Relaxed structures: amorphous SiO2/HfO2 with an oxide layer of 50% Dy and 50% Te

Each slab has the added oxide between SiO2 below and HfO2 above. Learned potentials melted, quenched and relaxed it. DFT then relaxed only its middle, for up to 12 steps.

A slab (Dy4Hf24O110Si24Te4), relaxed in r2SCAN:
166
Lattice="10.5 0 0 0 10.5 0 0 0 30" pbc="T T F"
O 6.88 1.986 5.442
O 9.453 3.037 5.432
O 0.9 5.006 5.536
O 8.8 5.603 5.656
O 7.811 8.13 5.677
O 8.746 0.333 5.815
O 3.539 5.602 5.833
O 6.226 5.941 5.936
Si 8.409 1.913 6.018
O 1.839 7.519 6.046
O 4.389 0.881 6.095
O 4.967 3.49 6.141
Si 9.922 4.499 6.052
Si 2.026 5.938 6.299
Si 7.684 6.596 6.279
O 2.057 10.131 6.347
Si 5.539 1.998 6.365
O 10.185 8.838 6.365
Si 8.664 9.329 6.426
Si 4.941 5.082 6.452
Si 1.22 8.806 6.789
Si 3.386 0.126 7.136
O 8.416 2.32 7.589
O 10.035 4.465 7.681
O 3.985 9.291 7.822
O 5.978 1.661 7.911
O 1.813 5.718 7.9
O 7.998 6.759 7.893
O 8.048 9.364 7.946
O 4.933 5.23 8.055
O 3.024 1.074 8.38
O 1.264 8.725 8.41
O 1.68 3.224 8.478
Si 0.859 4.606 8.595
O 5.887 7.891 8.604
Si 7.259 2.281 8.704
Si 7.469 8.053 8.745
Si 4.512 8.521 9.123
Si 2.794 2.373 9.253
O 6.721 3.704 9.296
Si 5.238 4.378 9.388
O 10.261 0.109 9.504
O 4.134 3.208 9.537
O 3.564 7.337 9.69
Si 0.681 9.282 9.81
O 7.896 1.451 9.922
O 0.605 4.886 10.152
O 7.729 8.123 10.323
O 4.893 9.485 10.392
Si 9.264 0.886 10.542
O 2.233 1.846 10.649
O 5.087 5.378 10.653
O 10.231 8.267 10.682
O 1.885 9.634 10.828
Si 3.944 6.479 11.026
O 10.127 2.033 11.282
Si 8.797 8.652 11.403
O 2.639 5.747 11.612
O 8.801 10.277 11.637
Si 1.189 5.001 11.672
Si 1.165 2.089 11.813
Si 4.917 9.132 11.99
O 4.535 7.529 12.119
O 1.458 3.55 12.39
Si 2.087 9.905 12.423
O 0.143 5.716 12.59
O 3.694 10.002 12.668
O 6.208 9.503 12.827
O 1.439 0.868 12.857
O 8.588 8.115 12.89
O 1.454 8.8 13.361
Dy 10.429 7.365 13.794
O 5.728 1.742 14.383
O 7.399 4.065 14.501
Dy 7.558 9.676 14.454
Te 4.306 0.709 15.183
O 9.574 8.98 15.183
O 8.94 6.37 15.357
O 9.379 0.989 15.558
Si 8.325 4.889 15.608
O 5.507 9.803 15.636
Te 6.053 3.293 15.715
Te 2.828 6.794 15.899
O 1.063 7.403 15.882
Te 0.344 10.351 15.856
O 9.564 3.982 16.049
O 7.273 2.173 16.591
O 7.43 8.511 16.562
O 4.422 1.695 16.732
O 7.119 5.012 16.744
O 3.59 8.234 16.907
Hf 9.289 7.629 16.951
O 0.848 1.33 17.229
Hf 9.498 2.387 17.215
O 2.543 5.497 17.163
Hf 5.671 8.658 17.459
O 10.39 9.346 17.474
O 8.24 6.812 18.445
O 8.889 0.812 18.451
O 8.262 3.498 18.631
O 0.192 6.847 18.553
O 5.568 6.91 18.557
O 5.628 10.231 18.632
O 0.282 3.398 18.713
O 5.632 3.601 18.71
Dy 6.852 1.7 18.829
O 2.817 3.482 18.784
Dy 1.565 8.686 18.757
Hf 6.978 5.204 18.884
O 2.751 10.449 19.011
Hf 1.765 1.832 19.089
Hf 1.751 5.251 19.128
O 2.748 7.099 19.359
Hf 4.301 3.466 20.25
Hf 9.409 7.068 20.216
Hf 9.293 0.048 20.322
Hf 4.352 0.089 20.284
Hf 9.443 3.486 20.311
Hf 4.447 6.822 20.304
O 8.354 8.8 20.28
O 8.349 5.264 20.452
O 0.399 1.592 20.605
O 3.14 1.793 20.608
O 3.18 5.121 20.596
O 0.403 8.81 20.612
O 5.601 1.663 20.676
O 8.277 1.768 20.7
O 0.403 5.199 20.701
O 5.728 5.236 20.688
O 5.034 8.715 20.746
O 4.476 3.469 22.392
O 9.725 3.464 22.383
O 4.476 6.969 22.39
O 9.724 6.968 22.384
O 4.477 10.471 22.391
O 9.726 10.469 22.387
O 1.756 3.47 22.579
O 7.005 3.471 22.585
O 1.755 6.968 22.583
O 7.005 6.972 22.591
O 1.757 10.468 22.582
O 7.007 10.473 22.586
Hf 0.641 1.718 22.864
Hf 5.891 1.722 22.875
Hf 0.643 5.217 22.865
Hf 5.893 5.221 22.875
Hf 0.643 8.719 22.867
Hf 5.894 8.723 22.873
Hf 3.227 3.468 23.974
Hf 8.481 3.469 23.972
Hf 3.23 6.968 23.975
Hf 8.483 6.969 23.975
Hf 3.229 10.468 23.974
Hf 8.48 10.471 23.974
O 9.779 1.719 24.344
O 4.527 5.22 24.35
O 9.779 5.217 24.34
O 4.527 8.718 24.347
O 9.779 8.714 24.343
O 2.084 1.721 24.39
O 4.527 1.719 24.351
O 7.336 1.722 24.399
O 2.084 5.218 24.396
O 7.338 5.22 24.401
O 2.085 8.72 24.397
O 7.337 8.725 24.401

A slab (Dy4Hf24O110Si24Te4), relaxed in r2SCAN:
166
Lattice="10.5 0 0 0 10.5 0 0 0 30" pbc="T T F"
O 8.882 0.385 5.253
O 0.942 1.291 5.347
O 3.593 0.827 5.481
O 0.524 9.231 5.476
O 6.196 0.616 5.566
O 0.556 6.672 5.708
Si 10.387 0.167 5.833
O 7.774 2.646 6.046
O 2.601 3.229 5.989
Si 7.65 1.052 6.099
Si 2.325 1.642 6.09
O 9.667 4.363 6.205
O 2.803 8.039 6.213
Si 1.197 8.036 6.329
O 5.389 7.23 6.396
Si 4.857 0.524 6.464
O 7.023 5.058 6.469
Si 8.195 3.984 6.826
O 4.294 5.002 6.8
Si 0.125 5.529 6.774
Si 5.708 5.776 7.057
Si 4.173 8.086 7.073
Si 2.924 4.26 7.204
O 4.696 9.592 7.165
O 10.269 0.291 7.444
O 1.544 5.079 7.434
O 7.701 0.554 7.651
O 2.305 1.253 7.693
O 4.858 1.587 7.722
O 9.619 6.216 7.868
O 0.794 8.129 7.926
O 8.791 8.791 8.348
O 8.339 3.732 8.422
Si 8.999 10.402 8.354
Si 3.509 1.893 8.6
O 3.242 3.494 8.609
O 5.988 5.991 8.645
O 3.883 7.493 8.567
Si 9.894 7.629 8.604
Si 4.846 6.654 9.601
Si 8.714 4.634 9.752
O 9.175 0.335 9.916
O 10.364 4.582 9.922
O 3.461 1.164 10.002
O 8.04 6.097 10.04
O 10.277 7.581 10.17
O 3.811 5.649 10.358
O 5.765 7.305 10.764
O 7.842 8.751 10.814
Si 7.387 7.21 11.053
O 8.552 3.863 11.243
O 2.389 9.335 11.16
Si 8.501 10.147 11.214
Si 3.225 0.188 11.284
Si 10.188 4.091 11.486
O 7.341 0.605 11.799
Dy 0.99 7.877 11.812
O 4.75 10.401 11.777
Si 3.705 5.055 11.851
O 0.399 2.734 11.97
O 2.697 3.829 12.004
O 5.189 4.453 12.23
O 2.5 1.147 12.368
O 0.164 5.388 12.372
O 9.614 9.941 12.443
O 7.766 6.918 12.581
Si 5.995 0.373 12.656
Si 1.867 2.582 12.693
O 3.185 6.349 12.765
O 5.632 1.837 13.348
Te 6.046 3.668 13.723
O 6.183 9.727 13.803
O 5.468 6.636 14.003
O 0.482 7.359 14.001
Si 9.495 10.176 14.079
Si 3.907 6.918 14.192
O 1.755 2.712 14.262
Te 0.849 5.484 14.293
Hf 7.188 7.564 14.388
O 8.558 0.987 14.463
O 3.613 8.487 14.456
O 8.75 8.902 14.761
O 0.412 10.221 14.822
O 9.922 4.351 14.874
O 4.748 3.792 14.993
O 3.322 6.094 15.432
Hf 4.868 9.727 15.438
O 7.928 6.241 15.607
O 3.738 0.764 15.898
Dy 1.594 1.332 15.922
Dy 10.423 8.206 16.114
Te 8.094 1.611 16.216
O 6.273 8.297 16.206
O 0.5 6.107 16.323
O 6.349 0.468 16.393
O 9.971 2.206 16.531
Hf 3.756 4.524 16.731
O 1.886 3.671 16.822
Hf 10.458 4.203 16.823
O 5.47 5.696 17.314
O 8.653 0.236 17.431
Hf 7.402 6.234 17.49
O 4.377 9.342 17.507
O 0.907 9.566 17.558
O 4.62 3.026 17.733
O 8.639 4.596 17.796
O 8.849 7.762 17.788
Hf 4.51 1.115 17.939
O 2.95 6.022 18.034
Hf 4.522 7.407 18.045
Hf 6.981 9.514 18.004
O 2.323 1.294 18.065
O 6.348 7.695 18.749
O 6.173 0.469 18.952
Te 1.911 9.717 19.157
O 0.155 2.986 19.298
Dy 9.256 0.951 19.595
O 0.142 5.758 19.602
Hf 2.11 2.363 19.818
Hf 9.153 4.277 19.769
Hf 9.399 7.612 19.756
O 0.898 8.131 19.849
O 8.278 9.402 19.834
O 3.741 1.038 19.913
Hf 2.146 6.13 19.861
O 3.674 7.602 19.859
O 2.92 4.233 20.041
O 8.001 6.043 19.963
O 0.876 0.508 20.13
O 7.974 2.655 20.1
O 5.483 9.5 21.238
O 5.374 2.564 21.345
O 5.38 5.982 21.282
O 8.793 0.743 21.738
O 8.841 7.749 21.724
Hf 4.454 0.72 21.82
O 2.84 2.431 21.815
Hf 4.406 4.259 21.815
O 8.842 4.366 21.762
O 2.874 6.106 21.812
Hf 4.439 7.827 21.835
O 3.038 9.508 21.868
Hf 7.336 2.524 22.101
Hf 7.335 6.028 22.1
Hf 7.336 9.525 22.104
O 6.445 0.775 22.726
O 6.447 4.276 22.719
O 6.445 7.775 22.727
O 0.421 2.515 22.757
O 0.42 6.021 22.76
O 0.419 9.519 22.769
Hf 9.857 0.773 23.473
Hf 9.859 4.274 23.46
Hf 9.857 7.774 23.469
O 3.498 0.771 23.646
O 3.5 4.275 23.645
Hf 2.171 2.521 23.694
Hf 2.172 6.022 23.695
O 3.502 7.774 23.657
Hf 2.172 9.519 23.699
O 8.643 2.523 23.82
O 8.641 6.018 23.816
O 8.641 9.519 23.826
O 1.132 0.774 24.542
O 1.132 4.269 24.533
O 1.131 7.768 24.541

A slab (Dy4Hf24O110Si24Te4), relaxed in r2SCAN:
166
Lattice="10.5 0 0 0 10.5 0 0 0 30" pbc="T T F"
O 8.595 2.858 5.366
O 0.786 3.398 5.542
O 10.207 0.818 5.63
O 5.875 2.416 5.687
O 2.65 5.409 5.705
O 3.262 2.797 5.841
O 3.583 8.041 5.914
O 1.741 9.798 5.906
Si 10.053 2.413 5.968
O 4.184 0.282 6.126
Si 2.167 3.931 6.245
Si 7.246 3.088 6.267
O 9.866 8.601 6.324
Si 4.482 1.883 6.371
Si 0.245 10.005 6.44
O 7.181 4.684 6.55
O 5.073 6.066 6.478
Si 3.532 6.531 6.518
O 7.477 7.368 6.516
Si 3.209 9.513 6.502
Si 6.567 6.095 7.053
Si 8.673 8.107 7.348
O 10.048 2.59 7.578
O 7.49 2.323 7.676
O 2.063 4.099 7.88
O 4.572 2.184 7.961
O 2.935 6.519 8.039
O 0.291 10.341 8.031
O 3.147 9.309 8.104
O 8.343 9.506 8.143
Si 8.811 2.454 8.598
O 8.938 7.068 8.617
O 6.499 6.269 8.674
Si 2.335 5.307 8.951
Si 9.527 10.202 9.04
Si 4.125 2.949 9.369
O 8.914 1.132 9.499
O 3.718 4.55 9.548
O 8.66 3.73 9.552
Si 7.651 6.877 9.646
O 2.761 2.173 9.718
Si 3.507 9.414 9.662
O 1.17 5.618 9.997
O 5.011 9.917 9.963
O 7.12 8.259 10.222
O 2.232 10.218 10.321
O 9.906 9.502 10.441
O 5.304 2.669 10.458
O 3.328 8.015 10.574
Si 1.977 1.319 10.797
O 8.003 5.869 10.854
O 0.464 1.661 10.993
Si 8.478 4.332 11.034
Si 6.299 9.46 10.952
O 7.215 0.14 11.431
Si 0.813 5.216 11.58
O 9.96 4.307 11.714
Dy 0.912 8.567 11.672
O 7.391 3.448 11.887
Si 5.76 3.051 11.975
Dy 9.298 0.732 12.087
Si 4.011 8.042 12.106
O 5.498 8.613 12.142
O 2.856 1.331 12.192
O 2.168 4.523 12.151
O 0.527 6.591 12.332
O 4.883 4.35 12.417
O 3.728 6.62 12.758
O 3.049 9.146 12.826
Si 3.517 5.002 12.97
O 0.879 10.274 12.959
O 5.504 1.938 13.117
Si 2.415 0.156 13.2
O 8.94 9.312 13.217
O 10.146 1.652 14.214
O 3.217 4.734 14.518
O 3.027 0.48 14.653
O 1.346 7.928 14.665
O 7.117 0.404 14.785
Hf 5.142 0.972 14.796
O 7.027 8.106 14.842
Te 8.345 9.467 14.947
Te 0.858 6.197 15.1
O 4.716 9.277 15.549
Dy 2.537 9.116 16.021
Te 10.219 1.56 16.051
O 4.761 2.345 16.055
Si 5.946 8.331 16.082
Dy 3.294 3.967 16.506
O 10.143 6.616 16.478
O 0.745 10.442 16.546
O 1.047 2.827 16.622
O 2.12 6.138 16.569
O 5.62 6.861 16.648
O 6.731 9.299 17.132
O 2.109 8.525 18.108
Hf 0.786 6.379 18.24
O 4.502 4.797 18.349
O 2.059 4.452 18.419
O 7.286 1.113 18.559
O 2.084 1.212 18.6
O 10.037 1.222 18.623
O 10.109 4.678 18.628
Hf 5.762 6.433 18.612
O 4.668 8.311 18.633
O 4.86 1.076 18.744
O 10.17 8.182 18.683
Hf 0.81 9.997 18.783
Te 6.087 2.66 18.858
Hf 0.867 2.893 18.926
O 7.233 5.16 19.018
Hf 6.14 9.773 19.014
O 7.11 7.817 19.329
O 2.125 6.503 19.913
Hf 3.325 4.744 20.033
Hf 8.684 1.164 20.121
Hf 8.759 4.639 20.108
Hf 3.304 8.208 20.054
Hf 3.366 1.137 20.151
Hf 8.826 8.26 20.169
O 7.468 2.881 20.275
O 2.187 9.896 20.327
O 2.263 2.951 20.432
O 4.81 2.959 20.443
O 7.58 9.975 20.419
O 4.679 6.403 20.507
O 10.002 2.919 20.574
O 9.653 6.42 20.617
O 4.724 9.904 20.633
O 10.063 9.989 20.553
O 3.57 1.185 22.249
O 8.82 1.191 22.243
O 3.566 4.689 22.247
O 8.815 4.691 22.244
O 3.568 8.189 22.25
O 8.818 8.182 22.247
O 0.845 1.184 22.445
O 6.097 1.185 22.436
O 0.843 4.685 22.449
O 6.093 4.685 22.437
O 0.845 8.179 22.448
O 6.095 8.186 22.438
Hf 4.979 2.934 22.728
Hf 10.231 2.934 22.731
Hf 4.979 6.435 22.727
Hf 10.229 6.432 22.737
Hf 4.979 9.936 22.731
Hf 10.232 9.932 22.73
Hf 2.316 1.183 23.834
Hf 7.566 1.185 23.826
Hf 2.317 4.683 23.835
Hf 7.563 4.684 23.828
Hf 2.317 8.181 23.837
Hf 7.564 8.184 23.829
O 3.61 2.934 24.201
O 8.858 2.937 24.199
O 3.613 6.435 24.203
O 8.858 6.434 24.208
O 3.61 9.937 24.206
O 8.858 9.938 24.197
O 1.168 2.933 24.261
O 6.416 2.935 24.254
O 1.17 6.432 24.267
O 6.417 6.435 24.252
O 1.168 9.931 24.26
O 6.418 9.935 24.255

A slab (Dy4Hf24O110Si24Te4), relaxed in r2SCAN:
166
Lattice="10.5 0 0 0 10.5 0 0 0 30" pbc="T T F"
O 2.804 2.815 5.504
O 8.186 3.61 5.485
O 4.209 0.537 5.715
O 5.684 2.677 5.652
O 9.304 6.249 5.742
O 0.268 4.088 5.825
O 7.726 0.898 5.869
O 0.856 7.983 5.927
Si 4.201 2.12 6.077
O 6.186 9.282 6.148
Si 7.235 2.443 6.16
Si 9.264 4.665 6.159
O 3.549 8.567 6.235
O 8.827 8.846 6.168
Si 1.425 3.113 6.396
Si 9.853 7.605 6.478
Si 4.667 9.713 6.536
Si 7.643 9.903 6.561
O 0.707 1.694 6.79
Si 2.077 8.446 6.91
O 1.689 9.894 7.515
O 4.124 2.274 7.683
O 8.797 4.752 7.713
O 7.365 2.613 7.782
O 1.978 3.761 7.781
Si 0.971 0.713 8.072
O 2.145 7.383 8.143
O 10.065 7.369 8.104
O 4.688 10.034 8.124
O 7.71 10.076 8.171
Si 2.926 2.761 8.65
Si 7.881 3.848 8.7
O 10.11 0.345 8.835
O 6.29 7.735 8.872
Si 6.211 9.412 8.873
O 1.993 1.491 9.08
Si 0.854 7.152 9.108
O 6.851 4.936 9.266
O 8.892 2.963 9.646
Si 6.291 6.383 9.832
O 3.415 3.618 9.912
Si 9.415 1.438 9.986
O 0.877 5.773 9.97
O 4.745 5.977 10.141
O 0.765 8.399 10.137
O 6.168 9.783 10.433
O 8.214 0.754 10.778
Si 4.038 4.742 10.913
O 0.146 1.787 11.007
O 7.135 6.65 11.18
Si 6.845 0.309 11.511
Si 1.209 5.653 11.562
O 5.717 1.457 11.67
O 2.831 5.505 11.747
Si 1.12 8.485 11.715
Te 1.541 0.895 11.942
O 5.018 3.925 11.888
O 2.674 8.714 11.975
O 0.563 4.331 12.258
O 0.679 7.005 12.29
O 0.376 9.809 12.353
O 3.194 2.213 12.605
Si 4.803 2.454 12.571
Si 6.93 6.382 12.79
O 7.289 10.216 12.947
O 5.383 6.262 13.127
O 7.819 5.097 13.259
Dy 3.727 7.512 13.4
O 0.749 1.715 13.511
O 7.486 7.707 13.568
O 5.083 9.226 13.756
Te 0.999 3.589 13.977
Si 6.696 9.08 13.981
O 5.412 2.364 14.064
O 9.726 3.646 14.485
O 2.129 6.262 14.516
Si 8.371 4.599 14.711
O 9.48 9.313 15.329
O 7.357 3.54 15.401
Si 5.932 2.801 15.543
Te 0.69 9.883 15.536
O 8.717 5.828 15.636
O 3.475 8.246 15.598
O 6.774 9.133 15.608
O 3.144 1.277 15.825
Dy 4.646 10.148 15.893
O 4.867 3.89 16.18
Te 2.469 6.755 16.285
O 5.931 1.447 16.466
Dy 8.445 7.704 16.527
O 0.958 8.066 16.618
O 0.412 0.825 16.653
O 1.669 4.363 16.655
Hf 3.139 2.918 16.791
O 7.004 6.739 18.069
O 4.558 9.844 18.228
O 9.619 6.809 18.294
O 1.899 2.624 18.426
O 4.413 2.725 18.413
O 7.07 2.87 18.438
O 9.895 2.851 18.517
Dy 5.841 4.733 18.503
O 4.419 6.59 18.487
O 9.784 9.771 18.535
O 1.83 9.852 18.498
O 7.051 9.864 18.465
Hf 0.747 4.431 18.637
O 1.627 6.344 18.611
Hf 6.018 1.174 18.69
Hf 0.569 0.997 18.784
Hf 0.652 8.169 18.904
Hf 5.845 8.199 18.873
Hf 8.464 2.979 19.94
O 7.408 4.783 20.036
Hf 3.185 6.31 20.035
Hf 8.52 6.449 19.956
Hf 3.255 9.879 19.975
Hf 8.451 9.901 20.039
Hf 3.259 2.757 20.089
O 2.112 4.466 20.116
O 7.394 1.171 20.214
O 2.099 1.066 20.311
O 9.933 4.753 20.314
O 2.164 8.127 20.299
O 7.338 8.113 20.28
O 4.698 1.077 20.378
O 9.885 1.08 20.448
O 4.606 4.617 20.407
O 9.909 8.12 20.52
O 4.661 8.236 20.486
O 3.515 2.883 22.119
O 8.766 2.891 22.122
O 3.521 6.389 22.118
O 8.769 6.388 22.123
O 3.519 9.895 22.122
O 8.77 9.888 22.123
O 0.794 2.889 22.318
O 6.044 2.886 22.316
O 0.797 6.387 22.312
O 6.047 6.389 22.319
O 0.796 9.888 22.32
O 6.048 9.889 22.313
Hf 4.929 1.137 22.606
Hf 10.182 1.138 22.606
Hf 4.933 4.637 22.602
Hf 10.18 4.638 22.606
Hf 4.934 8.139 22.604
Hf 10.182 8.137 22.607
Hf 2.268 2.887 23.705
Hf 7.515 2.887 23.706
Hf 2.268 6.386 23.701
Hf 7.519 6.387 23.709
Hf 2.268 9.888 23.707
Hf 7.517 9.888 23.706
O 1.119 1.138 24.134
O 3.561 1.139 24.082
O 6.368 1.137 24.132
O 8.809 1.14 24.077
O 1.121 4.64 24.131
O 3.562 4.637 24.072
O 6.37 4.638 24.131
O 8.812 4.639 24.081
O 1.121 8.135 24.132
O 3.562 8.139 24.073
O 6.371 8.141 24.134
O 8.812 8.138 24.079

A slab (Dy4Hf24O110Si24Te4), relaxed in r2SCAN:
166
Lattice="10.5 0 0 0 10.5 0 0 0 30" pbc="T T F"
O 7.322 1.73 5.474
O 6.641 9.567 5.553
O 9.236 10.458 5.582
O 7.495 7.1 5.739
O 0.609 8.67 5.698
O 7.77 4.581 5.791
O 1.306 0.767 5.942
Si 7.697 0.242 6.026
O 10.034 6.24 6.005
O 4.83 7.526 6.141
O 2.22 6.694 6.199
Si 0.179 10.134 6.237
Si 6.352 8.117 6.285
O 3.028 2.708 6.412
Si 7.357 3.101 6.38
Si 8.454 5.959 6.382
O 4.219 4.967 6.502
Si 0.727 7.261 6.499
Si 3.73 6.478 6.766
O 5.844 3.1 6.997
Si 1.938 1.7 7.114
Si 4.263 3.494 7.168
O 8.655 2.882 7.309
O 7.672 0.173 7.66
O 0.671 2.4 7.915
O 6.643 8.289 7.868
O 0.143 10.117 7.867
O 8.443 6.073 8.015
O 0.541 7.594 8.1
O 2.887 0.908 8.201
O 3.634 6.554 8.363
Si 9.725 2.888 8.496
Si 7.491 9.409 8.669
O 3.903 3.24 8.761
Si 0.024 8.908 8.948
O 10.012 4.357 9.131
O 8.916 8.837 9.208
Si 3.574 1.79 9.428
Si 8.797 5.452 9.486
O 9.079 1.971 9.677
O 7.259 4.909 9.839
O 6.669 9.822 9.928
Si 3.645 6.511 9.965
O 4.889 1.149 10.156
O 0.832 9.128 10.301
O 4.738 5.391 10.38
O 2.514 2.048 10.627
O 4.061 7.941 10.625
O 2.276 6.007 10.695
Si 6.237 5.547 10.932
O 9.169 6.17 10.861
Si 6.023 0.316 10.974
Si 8.842 1.63 11.224
O 7.267 1.264 11.532
O 6.367 7.126 11.458
O 9.908 0.479 11.585
Si 0.611 9.899 11.704
Si 5.102 8.131 11.887
O 5.463 9.733 12.054
O 2.083 10.451 12.119
Si 2.591 1.508 12.164
O 9.296 2.897 12.196
O 0.654 4.623 12.228
Si 1.98 5.572 12.22
O 6.46 4.647 12.255
Dy 8.66 5.261 12.839
O 3.947 1.877 12.903
O 0.056 8.946 12.857
O 1.338 2.154 12.985
Si 0.214 3.257 13.017
O 3.204 4.955 13.079
O 1.661 6.885 13.175
O 4.451 7.646 13.273
Dy 4.962 3.711 13.563
Si 0.342 7.68 13.793
O 9.552 6.788 13.978
O 10.261 3.687 14.464
O 7.511 4.487 14.614
Hf 3.512 6.66 14.736
O 4.95 5.419 15.182
O 0.887 8.211 15.222
Te 2.654 0.362 15.603
O 5.538 3.01 15.657
O 4.482 0.357 15.877
O 1.92 5.659 15.872
O 2.334 2.154 15.983
Te 9.11 10.344 16.034
Te 6.629 4.477 16.203
O 3.624 7.989 16.188
Dy 0.809 3.66 16.385
O 9.977 1.364 16.727
Hf 0.806 7.012 16.823
O 7.628 0.183 17.114
O 7.683 2.933 17.107
O 9.973 5.512 17.052
O 9.538 8.807 17.094
Dy 5.731 1.474 17.238
O 2.191 10.107 17.302
Hf 3.62 8.748 18.038
O 2.195 3.95 18.301
O 2.309 7.03 18.311
Hf 8.837 2.01 18.534
O 10.335 3.403 18.588
O 4.955 3.504 18.637
Te 3.652 5.088 18.622
O 5.062 7.406 18.615
O 4.85 10.345 18.572
O 10.456 7.2 18.843
Hf 9.312 5.329 18.967
O 9.829 0.154 19.078
Hf 9.079 8.753 19.153
O 7.959 6.806 19.254
O 7.04 1.535 19.385
O 8.023 3.902 19.616
O 2.253 9.032 19.886
O 2.213 1.721 20.048
O 7.346 9.152 20.005
Hf 1.212 3.406 20.197
Hf 6.187 3.431 20.249
Hf 1.407 7.204 20.248
Hf 6.186 7.272 20.172
Hf 5.856 0.054 20.259
Hf 1.025 0.195 20.275
O 2.665 5.349 20.319
O 5.437 5.347 20.615
O 10.493 5.32 20.628
O 10.277 1.96 20.78
O 4.963 8.804 20.847
O 10.341 8.755 20.782
O 5.047 1.845 20.853
O 1.04 0.093 22.405
O 6.289 0.093 22.395
O 1.038 3.591 22.402
O 6.287 3.596 22.395
O 1.04 7.097 22.401
O 6.288 7.092 22.393
O 3.761 0.096 22.588
O 9.014 0.094 22.595
O 3.757 3.594 22.587
O 9.012 3.595 22.595
O 3.762 7.094 22.595
O 9.01 7.097 22.59
Hf 4.877 1.846 22.874
Hf 10.129 1.845 22.887
Hf 4.875 5.343 22.877
Hf 10.125 5.347 22.88
Hf 4.878 8.846 22.875
Hf 10.129 8.844 22.886
Hf 2.296 0.093 23.986
Hf 7.541 0.092 23.981
Hf 2.291 3.592 23.985
Hf 7.538 3.594 23.981
Hf 2.291 7.094 23.985
Hf 7.538 7.093 23.98
O 6.245 1.847 24.348
O 6.245 8.845 24.349
O 0.997 1.845 24.363
O 3.441 1.844 24.404
O 8.686 1.844 24.408
O 0.993 5.348 24.353
O 3.436 5.34 24.405
O 6.241 5.345 24.352
O 8.683 5.346 24.404
O 0.999 8.843 24.36
O 3.442 8.847 24.404
O 8.687 8.842 24.408
